Relaxed structures from a DFT study of these cases:
- Ti on Si's site in TiSi (Pnma)
- interstitial Ti in TiSi (Pnma)
- Ti on Si's site paired with interstitial Si in TiSi (Pnma)
- Ti vacancy in TiSi (Pnma)
- Si on Ti's site in TiSi (Pnma)
- Si vacancy in TiSi (Pnma)

They can include metastable forms and reference structures, such as a clean host or a free molecule. Learned potentials proposed many of the starting structures, and made any amorphous part.

A periodic cell (Si49Ti47), relaxed in r2SCAN:
96
Lattice="6.5063 0 9.9791 6.5063 0 -9.9791 6.5063 10.8941 0" pbc="T T T"
Si 12.742 9.991 -8.206
Ti 10.916 8.171 -8.126
Si 6.782 0.908 -6.754
Ti 8.635 2.697 -6.836
Ti 8.619 6.364 -6.847
Si 13.316 8.177 -6.767
Si 10.047 4.543 -5.724
Si 10.051 8.176 -5.715
Ti 5.369 2.729 -5.625
Ti 11.875 6.353 -5.64
Ti 11.876 9.982 -5.625
Ti 7.646 4.557 -4.353
Ti 14.153 8.154 -4.353
Ti 7.638 0.908 -4.324
Si 9.477 6.36 -4.275
Si 9.472 9.989 -4.269
Si 9.451 2.766 -4.221
Si 15.957 9.945 -4.222
Si 6.221 2.729 -3.211
Si 12.728 6.35 -3.223
Si 6.222 6.361 -3.223
Si 12.727 9.982 -3.211
Ti 4.397 0.908 -3.138
Ti 10.888 0.908 -3.1
Ti 10.909 4.55 -3.136
Ti 10.906 8.171 -3.137
Ti 8.616 6.346 -1.865
Ti 15.123 6.364 -1.865
Si 6.784 0.908 -1.751
Ti 8.604 2.723 -1.83
Si 13.307 4.535 -1.779
Si 6.793 4.55 -1.778
Si 6.801 8.175 -1.779
Si 13.3 8.161 -1.778
Ti 8.62 9.996 -1.85
Ti 15.11 9.988 -1.83
Si 3.565 0.908 -0.733
Si 10.044 0.908 -0.701
Ti 5.362 2.762 -0.667
Si 10.051 4.532 -0.723
Si 3.529 4.558 -0.729
Si 10.036 8.153 -0.729
Si 16.557 8.179 -0.723
Ti 11.868 9.949 -0.667
Ti 11.878 2.719 -0.638
Ti 5.363 6.359 -0.642
Ti 11.869 6.352 -0.642
Ti 18.384 9.991 -0.638
Ti 1.158 0.908 0.642
Ti 7.681 0.908 0.646
Ti 7.653 4.535 0.64
Ti 14.184 4.521 0.637
Ti 7.678 8.191 0.637
Ti 14.16 8.176 0.64
Si 3.061 2.717 0.747
Si 9.479 2.728 0.733
Si 9.465 6.34 0.713
Si 15.971 6.37 0.713
Si 9.567 9.994 0.747
Si 15.985 9.983 0.733
Si 6.136 2.682 1.76
Si 12.742 2.72 1.773
Ti 4.412 4.604 1.838
Si 12.756 6.34 1.764
Si 6.25 6.371 1.764
Ti 10.918 8.107 1.838
Si 12.642 10.029 1.76
Ti 10.911 0.908 1.855
Ti 10.916 4.54 1.853
Si 3.994 0.909 2.242
Ti 8.617 2.723 3.131
Ti 8.619 6.347 3.132
Ti 8.636 10.014 3.143
Ti 15.123 9.988 3.132
Si 6.8 0.908 3.208
Si 6.78 4.521 3.187
Si 13.316 4.534 3.212
Si 13.286 8.189 3.187
Si 10.055 0.908 4.263
Ti 5.324 2.698 4.321
Si 10.05 4.535 4.264
Ti 11.875 6.358 4.339
Si 10.047 8.168 4.255
Ti 11.83 10.013 4.321
Si 3.461 0.908 4.464
Ti 7.646 0.908 5.612
Ti 7.648 4.534 5.614
Ti 14.154 8.177 5.614
Si 9.472 2.722 5.71
Si 9.477 6.35 5.704
Si 6.214 2.721 6.751
Ti 10.906 4.539 6.842
Ti 10.909 8.161 6.843
Si 12.72 9.99 6.751
Ti 8.62 2.715 8.13
Si 6.8 0.908 8.204

A periodic cell (Si47Ti49), relaxed in r2SCAN:
96
Lattice="6.5063 0 9.9791 6.5063 0 -9.9791 6.5063 10.8941 0" pbc="T T T"
Si 12.733 10.002 -8.191
Ti 10.906 8.177 -8.123
Ti 8.607 2.8 -6.85
Ti 8.621 6.356 -6.848
Si 13.292 8.166 -6.761
Si 6.872 0.908 -6.733
Si 10.035 4.574 -5.694
Si 10.038 8.191 -5.719
Ti 5.365 2.708 -5.633
Ti 11.861 6.369 -5.63
Ti 11.871 10.001 -5.633
Ti 7.681 0.907 -4.33
Si 9.508 2.725 -4.293
Ti 7.658 4.552 -4.346
Si 9.472 6.379 -4.27
Ti 14.164 8.157 -4.346
Si 9.465 9.995 -4.271
Si 16.014 9.985 -4.293
Ti 4.413 0.907 -3.152
Si 6.233 2.723 -3.223
Si 6.221 6.351 -3.218
Si 12.727 6.358 -3.218
Si 12.739 9.986 -3.223
Ti 10.883 0.908 -3.121
Ti 10.896 4.566 -3.122
Ti 10.909 8.182 -3.142
Ti 8.617 2.735 -1.852
Ti 8.615 6.351 -1.855
Ti 15.121 6.358 -1.855
Ti 8.607 9.975 -1.866
Ti 15.124 9.974 -1.852
Si 6.804 0.907 -1.771
Si 6.79 4.538 -1.776
Si 13.295 4.547 -1.765
Si 6.789 8.162 -1.765
Si 13.296 8.171 -1.776
Si 3.518 0.908 -0.772
Si 10.033 0.907 -0.713
Si 3.539 4.542 -0.731
Si 10.046 4.539 -0.713
Si 10.045 8.167 -0.731
Si 16.552 8.171 -0.713
Ti 5.357 2.718 -0.643
Ti 11.868 2.723 -0.625
Ti 5.359 6.352 -0.641
Ti 11.865 6.357 -0.641
Ti 11.864 9.991 -0.643
Ti 18.374 9.986 -0.625
Ti 1.158 0.908 0.638
Ti 14.155 4.54 0.64
Ti 7.654 4.551 0.629
Ti 7.649 8.17 0.64
Ti 14.16 8.158 0.629
Ti 7.64 0.908 0.658
Si 2.966 2.729 0.697
Si 9.463 2.721 0.731
Si 9.478 6.356 0.72
Si 15.984 6.354 0.72
Si 9.472 9.98 0.697
Si 15.97 9.989 0.731
Ti 4.46 0.908 1.665
Si 12.733 2.708 1.788
Si 6.239 2.751 1.773
Si 12.724 6.345 1.765
Si 6.218 6.364 1.765
Si 12.745 9.958 1.773
Ti 10.899 0.908 1.86
Ti 4.401 4.546 1.857
Ti 10.906 4.532 1.856
Ti 10.907 8.164 1.857
Ti 8.582 2.699 3.142
Ti 8.621 6.353 3.132
Ti 8.607 9.909 3.129
Ti 15.088 10.01 3.142
Si 6.663 0.908 3.247
Si 13.292 4.543 3.218
Si 6.812 4.572 3.202
Si 13.319 8.137 3.202
Ti 3.674 0.908 4.118
Si 10.035 0.908 4.262
Si 10.038 4.518 4.261
Ti 11.861 6.341 4.349
Si 10.035 8.135 4.285
Ti 5.405 2.871 4.39
Ti 11.911 9.838 4.39
Ti 7.622 0.907 5.631
Ti 7.642 4.535 5.626
Ti 14.148 8.175 5.626
Si 9.465 2.714 5.708
Si 9.472 6.33 5.709
Si 6.207 2.731 6.792
Ti 10.909 4.527 6.837
Si 12.713 9.978 6.792
Ti 10.896 8.143 6.857
Ti 8.607 2.734 8.113
Si 6.792 0.907 8.212

A periodic cell (Si48Ti49), relaxed in r2SCAN:
97
Lattice="6.5063 0 9.9791 6.5063 0 -9.9791 6.5063 10.8941 0" pbc="T T T"
Si 12.684 9.941 -8.206
Ti 10.869 8.15 -8.129
Ti 8.628 6.343 -6.853
Si 6.725 0.908 -6.764
Ti 8.556 3.094 -6.826
Si 13.198 8.096 -6.77
Si 10.084 4.629 -5.665
Si 10.028 8.188 -5.714
Ti 5.359 2.738 -5.636
Ti 11.865 6.364 -5.62
Ti 11.866 9.973 -5.636
Ti 7.725 0.908 -4.401
Ti 7.671 4.554 -4.369
Ti 14.177 8.157 -4.369
Si 9.552 2.731 -4.324
Si 9.475 6.395 -4.251
Si 9.457 10.001 -4.27
Si 16.058 9.98 -4.324
Ti 4.423 0.908 -3.164
Si 6.261 2.711 -3.243
Si 6.23 6.344 -3.22
Si 12.736 6.367 -3.22
Si 12.768 10 -3.243
Ti 10.876 0.908 -3.075
Ti 10.903 4.586 -3.106
Ti 10.921 8.196 -3.149
Ti 8.63 2.736 -1.871
Ti 8.614 6.353 -1.855
Ti 15.12 6.358 -1.855
Ti 8.599 9.979 -1.857
Ti 15.136 9.975 -1.871
Si 6.816 0.908 -1.782
Si 6.801 4.533 -1.792
Si 13.299 4.553 -1.767
Si 6.793 8.158 -1.767
Si 13.307 8.178 -1.792
Si 3.53 0.908 -0.794
Si 10.024 0.908 -0.699
Ti 5.367 2.727 -0.651
Si 3.542 4.54 -0.748
Si 10.04 4.546 -0.716
Ti 5.352 6.346 -0.665
Ti 11.859 6.365 -0.665
Si 10.048 8.171 -0.748
Si 16.546 8.165 -0.716
Ti 11.874 9.984 -0.651
Ti 11.854 2.734 -0.64
Ti 18.36 9.977 -0.64
Ti 1.067 0.908 0.578
Ti 14.143 4.548 0.632
Ti 7.661 4.57 0.607
Ti 14.167 8.141 0.607
Ti 7.637 8.164 0.632
Ti 7.629 0.908 0.657
Si 2.966 2.741 0.694
Si 9.456 2.728 0.724
Si 15.982 6.341 0.705
Si 9.476 6.37 0.705
Si 9.472 9.97 0.694
Si 15.962 9.983 0.724
Ti 4.617 0.908 1.607
Si 6.201 6.352 1.729
Si 12.707 6.359 1.729
Si 6.281 2.788 1.779
Si 12.684 2.77 1.773
Ti 10.869 4.561 1.85
Si 12.787 9.923 1.779
Ti 10.907 0.908 1.854
Ti 4.409 4.557 1.857
Ti 10.915 8.155 1.857
Si 2.439 0.908 2.615
Ti 8.594 2.712 3.139
Ti 8.628 6.369 3.126
Ti 15.101 10 3.139
Si 6.858 4.612 3.179
Si 13.198 4.615 3.209
Si 13.364 8.099 3.179
Ti 8.556 9.617 3.153
Si 6.683 0.908 3.264
Ti 4.095 0.908 4.263
Si 10.039 0.908 4.258
Si 10.028 4.524 4.265
Si 10.085 8.082 4.314
Ti 5.489 2.997 4.399
Ti 11.865 6.347 4.359
Ti 11.995 9.714 4.399
Ti 7.593 0.908 5.619
Ti 7.646 4.544 5.626
Ti 14.153 8.167 5.626
Si 9.457 2.711 5.709
Si 9.475 6.316 5.728
Si 6.203 2.743 6.792
Ti 10.921 4.515 6.83
Si 12.71 9.968 6.792
Ti 10.903 8.125 6.873
Ti 8.599 2.732 8.122
Si 6.772 0.908 8.177

A periodic cell (Si48Ti49), relaxed in r2SCAN:
97
Lattice="6.5063 0 9.9791 6.5063 0 -9.9791 6.5063 10.8941 0" pbc="T T T"
Si 12.733 10 -8.197
Ti 10.913 8.164 -8.129
Ti 8.588 2.859 -6.864
Ti 8.627 6.371 -6.864
Si 13.285 8.146 -6.771
Si 6.911 0.908 -6.732
Si 9.977 4.625 -5.696
Si 10.063 8.175 -5.73
Ti 5.405 2.724 -5.634
Ti 11.863 6.357 -5.632
Ti 11.912 9.986 -5.634
Ti 7.664 0.908 -4.32
Si 9.445 2.757 -4.312
Ti 7.634 4.584 -4.348
Si 9.463 6.393 -4.259
Ti 14.14 8.125 -4.348
Si 9.557 9.948 -4.274
Si 15.951 9.952 -4.312
Si 6.237 2.734 -3.215
Si 12.726 6.333 -3.216
Si 6.22 6.377 -3.216
Si 12.744 9.976 -3.215
Ti 4.427 0.908 -3.148
Ti 10.878 4.56 -3.126
Ti 10.928 8.15 -3.137
Ti 10.606 0.908 -2.903
Ti 8.61 6.356 -1.853
Ti 15.117 6.354 -1.853
Ti 8.598 9.984 -1.891
Si 6.794 0.908 -1.763
Ti 8.6 2.733 -1.829
Si 13.291 4.544 -1.757
Si 6.788 4.552 -1.779
Si 6.785 8.166 -1.757
Si 13.294 8.158 -1.779
Ti 15.106 9.976 -1.829
Si 3.519 0.908 -0.772
Si 3.537 4.54 -0.738
Si 10.04 4.54 -0.716
Si 10.043 8.17 -0.738
Si 16.546 8.17 -0.716
Si 9.977 0.908 -0.576
Ti 5.359 2.725 -0.645
Ti 11.845 2.707 -0.635
Ti 5.353 6.355 -0.647
Ti 11.859 6.355 -0.647
Ti 11.865 9.985 -0.645
Ti 18.352 10.003 -0.635
Ti 14.16 4.537 0.639
Ti 7.653 4.564 0.621
Ti 14.16 8.146 0.621
Ti 7.654 8.173 0.639
Ti 1.176 0.908 0.656
Ti 7.631 0.908 0.67
Si 2.978 2.73 0.694
Si 9.48 6.359 0.712
Si 15.986 6.351 0.712
Si 9.484 9.98 0.694
Si 9.452 2.746 0.77
Si 15.959 9.963 0.77
Ti 4.488 0.908 1.655
Si 12.727 6.344 1.749
Si 6.22 6.366 1.749
Si 12.733 2.709 1.783
Si 6.247 2.769 1.768
Si 12.753 9.941 1.768
Ti 10.91 0.908 1.875
Ti 10.913 4.545 1.85
Ti 4.406 4.555 1.861
Ti 10.912 8.155 1.861
Ti 8.627 6.339 3.115
Ti 8.588 9.851 3.114
Si 6.711 0.908 3.23
Ti 8.616 2.696 3.164
Si 6.855 4.593 3.183
Si 13.285 4.564 3.208
Si 13.361 8.117 3.183
Ti 15.123 10.014 3.164
Ti 3.542 0.908 4.043
Si 10.063 4.535 4.249
Si 10.12 0.908 4.266
Ti 5.337 3.029 4.319
Ti 11.863 6.353 4.347
Si 9.977 8.085 4.283
Ti 11.843 9.681 4.318
Si 5.595 0.908 5.3
Ti 7.909 0.908 5.643
Ti 7.663 4.529 5.625
Ti 14.169 8.18 5.625
Si 9.557 2.761 5.706
Si 9.463 6.317 5.72
Si 6.194 2.722 6.789
Ti 10.928 4.559 6.842
Si 12.7 9.988 6.789
Ti 10.878 8.15 6.853
Ti 8.598 2.726 8.088
Si 6.786 0.908 8.246

A periodic cell (Si48Ti49), relaxed in r2SCAN:
97
Lattice="6.5063 0 9.9791 6.5063 0 -9.9791 6.5063 10.8941 0" pbc="T T T"
Ti 10.842 8.1 -8.117
Si 12.568 9.87 -8.11
Ti 8.606 6.34 -6.847
Si 6.723 0.89 -6.686
Ti 8.616 2.865 -6.746
Si 13.285 8.128 -6.732
Si 10.084 4.578 -5.682
Si 10.035 8.154 -5.708
Ti 5.341 2.732 -5.616
Ti 11.882 6.352 -5.612
Ti 11.853 9.957 -5.604
Ti 7.657 4.545 -4.359
Ti 7.653 0.907 -4.312
Si 9.483 2.728 -4.26
Si 9.473 6.36 -4.254
Ti 14.155 8.166 -4.341
Si 9.469 9.982 -4.288
Si 15.969 9.986 -4.292
Ti 10.879 0.897 -3.177
Si 6.225 2.725 -3.221
Si 12.726 6.348 -3.205
Si 6.221 6.36 -3.231
Si 12.719 9.983 -3.209
Ti 4.383 0.904 -3.111
Ti 10.904 4.55 -3.123
Ti 10.903 8.169 -3.139
Ti 8.607 2.728 -1.862
Ti 8.618 6.36 -1.853
Ti 15.099 6.353 -1.877
Ti 8.621 9.952 -1.917
Ti 15.107 9.974 -1.873
Si 6.794 0.902 -1.776
Si 13.3 4.52 -1.754
Si 6.807 4.559 -1.79
Si 6.789 8.173 -1.801
Si 13.283 8.166 -1.773
Si 3.582 4.611 -0.812
Si 3.529 0.914 -0.669
Si 10.017 0.894 -0.742
Ti 11.856 2.679 -0.679
Ti 5.428 2.75 -0.673
Si 10.054 4.527 -0.725
Si 16.504 8.142 -0.731
Si 10.055 8.158 -0.728
Ti 18.279 9.92 -0.698
Ti 11.869 6.342 -0.645
Ti 5.382 6.389 -0.64
Ti 11.857 9.988 -0.642
Ti 0.742 0.314 0.227
Ti 7.643 0.912 0.628
Ti 7.663 4.561 0.631
Ti 7.641 8.146 0.636
Ti 14.142 8.141 0.629
Si 9.471 2.715 0.707
Si 3.284 2.965 0.706
Ti 14.196 4.516 0.657
Si 9.491 6.348 0.716
Si 15.963 6.339 0.704
Si 9.485 9.973 0.733
Si 15.945 9.961 0.707
Ti 1.891 1.327 1.408
Si 12.745 2.669 1.747
Ti 10.859 0.879 1.846
Si 6.258 2.763 1.761
Ti 10.912 4.513 1.844
Si 12.72 6.339 1.759
Si 6.257 6.372 1.775
Ti 10.908 8.158 1.846
Si 12.747 9.965 1.752
Ti 4.501 0.925 1.861
Ti 4.481 4.67 1.898
Ti 8.633 2.717 3.128
Ti 8.625 6.351 3.124
Ti 8.551 9.936 3.136
Ti 15.121 9.973 3.127
Si 6.804 0.908 3.183
Si 6.823 4.545 3.225
Si 13.246 4.551 3.216
Si 13.292 8.16 3.202
Si 3.506 0.917 4.222
Si 10.046 0.905 4.271
Ti 5.359 2.725 4.318
Si 10.038 4.534 4.261
Ti 11.851 6.362 4.342
Si 10.033 8.167 4.254
Ti 11.84 9.988 4.296
Ti 7.636 0.897 5.573
Ti 7.659 4.547 5.637
Ti 14.156 8.152 5.603
Si 9.458 2.719 5.734
Si 9.468 6.351 5.696
Si 6.199 2.755 6.708
Si 12.689 9.94 6.667
Ti 10.925 4.544 6.801
Ti 10.879 8.153 6.829
Si 6.712 0.893 7.973
Ti 8.596 2.69 8.195

A periodic cell (Si48Ti49), relaxed in r2SCAN:
97
Lattice="6.5063 0 9.9791 6.5063 0 -9.9791 6.5063 10.8941 0" pbc="T T T"
Si 12.713 9.99 -8.211
Ti 10.903 8.172 -8.129
Ti 8.619 6.341 -6.862
Ti 8.377 2.752 -6.822
Si 13.321 8.205 -6.755
Si 6.767 0.869 -6.749
Si 10.045 4.577 -5.699
Si 10.03 8.176 -5.723
Ti 5.343 2.714 -5.631
Ti 11.888 6.383 -5.64
Ti 11.847 9.975 -5.631
Ti 7.681 0.911 -4.358
Ti 7.666 4.529 -4.372
Si 9.535 2.701 -4.295
Si 9.473 6.375 -4.269
Ti 14.176 8.17 -4.347
Si 9.455 9.991 -4.278
Si 16.027 10.001 -4.275
Ti 4.407 0.904 -3.158
Si 6.231 2.715 -3.23
Si 6.223 6.342 -3.231
Si 12.732 6.365 -3.221
Ti 10.914 8.181 -3.157
Si 12.74 9.992 -3.234
Ti 10.902 0.93 -3.08
Ti 10.909 4.559 -3.126
Ti 8.611 2.735 -1.859
Ti 8.608 6.341 -1.864
Ti 15.13 6.369 -1.871
Ti 8.601 9.961 -1.886
Ti 15.117 9.979 -1.853
Si 6.792 0.905 -1.775
Si 6.778 4.533 -1.789
Si 6.788 8.158 -1.78
Si 13.298 8.172 -1.793
Si 13.311 4.571 -1.729
Si 3.514 0.889 -0.785
Si 10.039 8.152 -0.762
Si 10.018 0.909 -0.701
Ti 5.348 2.716 -0.654
Si 10.042 4.536 -0.72
Si 3.544 4.556 -0.723
Ti 11.858 6.366 -0.652
Si 16.551 8.181 -0.728
Ti 11.859 9.965 -0.655
Ti 11.858 2.724 -0.614
Ti 5.36 6.367 -0.644
Ti 18.364 9.98 -0.634
Ti 7.649 4.576 0.608
Ti 14.158 8.137 0.599
Ti 7.643 8.18 0.61
Ti 1.133 0.912 0.652
Ti 7.619 0.893 0.659
Si 2.959 2.721 0.696
Si 9.438 2.726 0.734
Ti 14.135 4.531 0.657
Si 9.475 6.364 0.7
Si 15.944 6.385 0.689
Si 9.407 9.928 0.658
Si 15.957 9.98 0.725
Ti 4.485 0.625 1.598
Si 6.302 2.777 1.744
Si 12.71 6.346 1.745
Si 12.661 2.711 1.784
Ti 4.473 4.791 1.811
Si 6.295 6.442 1.758
Ti 10.909 8.166 1.842
Si 12.819 9.887 1.774
Ti 10.863 0.892 1.862
Ti 10.872 4.552 1.851
Si 4.181 2.686 2.768
Ti 8.562 2.691 3.144
Ti 8.668 6.409 3.119
Ti 8.615 9.96 3.129
Ti 15.101 9.993 3.141
Si 13.226 4.572 3.213
Si 6.913 4.658 3.175
Si 13.353 8.099 3.193
Si 6.649 0.877 3.265
Ti 3.904 0.869 4.188
Si 10.016 0.904 4.268
Si 10.025 4.527 4.261
Ti 11.85 6.36 4.342
Si 10.04 8.168 4.283
Ti 11.976 9.756 4.392
Ti 5.665 3.035 4.573
Ti 7.605 0.916 5.641
Ti 14.15 8.164 5.623
Si 9.46 2.716 5.713
Ti 7.677 4.566 5.657
Si 9.489 6.351 5.699
Ti 10.905 4.527 6.835
Si 12.715 9.978 6.796
Si 6.253 2.734 6.906
Ti 10.903 8.14 6.858
Ti 8.619 2.741 8.131
Si 6.807 0.892 8.242
